Crystal record: Ta8Co2AlGa (P422)

Ta8Co2AlGa was modelled from Ta4CoGa (P4/mcc; itself a constructed crystal) by replacing 50% of the Ga by Al in an ordered pattern.

r2SCAN: meta-GGA DFT (our DFT code), gave the structure
HSE06: hybrid DFT (our DFT code), relaxed for itself
PBEsol: plane-wave DFT (our DFT code), relaxed for itself

Computing times, on virtual CPUs of a shared AMD EPYC server
Method | k-points | One run
r2SCAN (our DFT code) | 5×5×6 | 65 s on 1 CPU
PBEsol (our DFT code) | 5×5×6 | 35 s on 1 CPU
TM (VASP) | 5×5×6 | not given
r2SCAN+rVV10 (our DFT code) | 5×5×6 | 49 s on 1 CPU
HSE06 (our DFT code) | 5×5×6 | 64 s on 6 CPUs
One run is the wall time to compute the 12-atom cell from scratch, at fixed geometry with those k-points, plus any analysis of its bands, orbitals and charges, which differs between methods.

The properties listed below are for a state with no moment on Co. HSE06 tends to make a metal's bands too wide and its moments too large, so a GGA is often nearer to measurement. The density of states is a broadened average over interpolated bands, and can be 20% or more from the value at the Fermi level itself.

The crystal is tetragonal (P422). Its primitive cell in extended XYZ format, in Å:
12
Lattice="6.2384 0 0 0 6.2384 0 0 0 5.0082" pbc="T T T"
Co 0 0 1.252
Co 0 0 3.756
Al 3.119 3.119 1.252
Ga 3.119 3.119 3.756
Ta 0.903 2.053 5.007
Ta 5.335 4.186 5.007
Ta 4.186 0.903 5.007
Ta 2.053 5.335 5.007
Ta 0.903 4.186 2.505
Ta 5.335 2.053 2.505
Ta 4.186 5.335 2.505
Ta 2.053 0.903 2.505

Property | r2SCAN | HSE06 | PBEsol
Formation energy (eV/atom) | −0.231 | −0.188 | −0.241
Volume per atom (Å³) | 16.24 | 16.25 | 15.99
Bulk modulus (GPa) | 207 | 209 | 208
Density of states within 0.4 eV of E_F (states/eV per atom) | 0.75 | 0.57 | 0.82
Shear modulus (GPa) | 116 | 124 | 109
Debye temperature from elasticity (K) | 375 | 387 | 363

It has no band gap in r2SCAN, and the states at the Fermi level are mainly Ta d. It has none in HSE06 either.

At 0 K, PBEsol finds no imaginary vibration at the zone centre. Its r2SCAN energy of mixing from Ta4CoGa and Ta4CoAl in the P4/mcc structure is −4 meV/atom.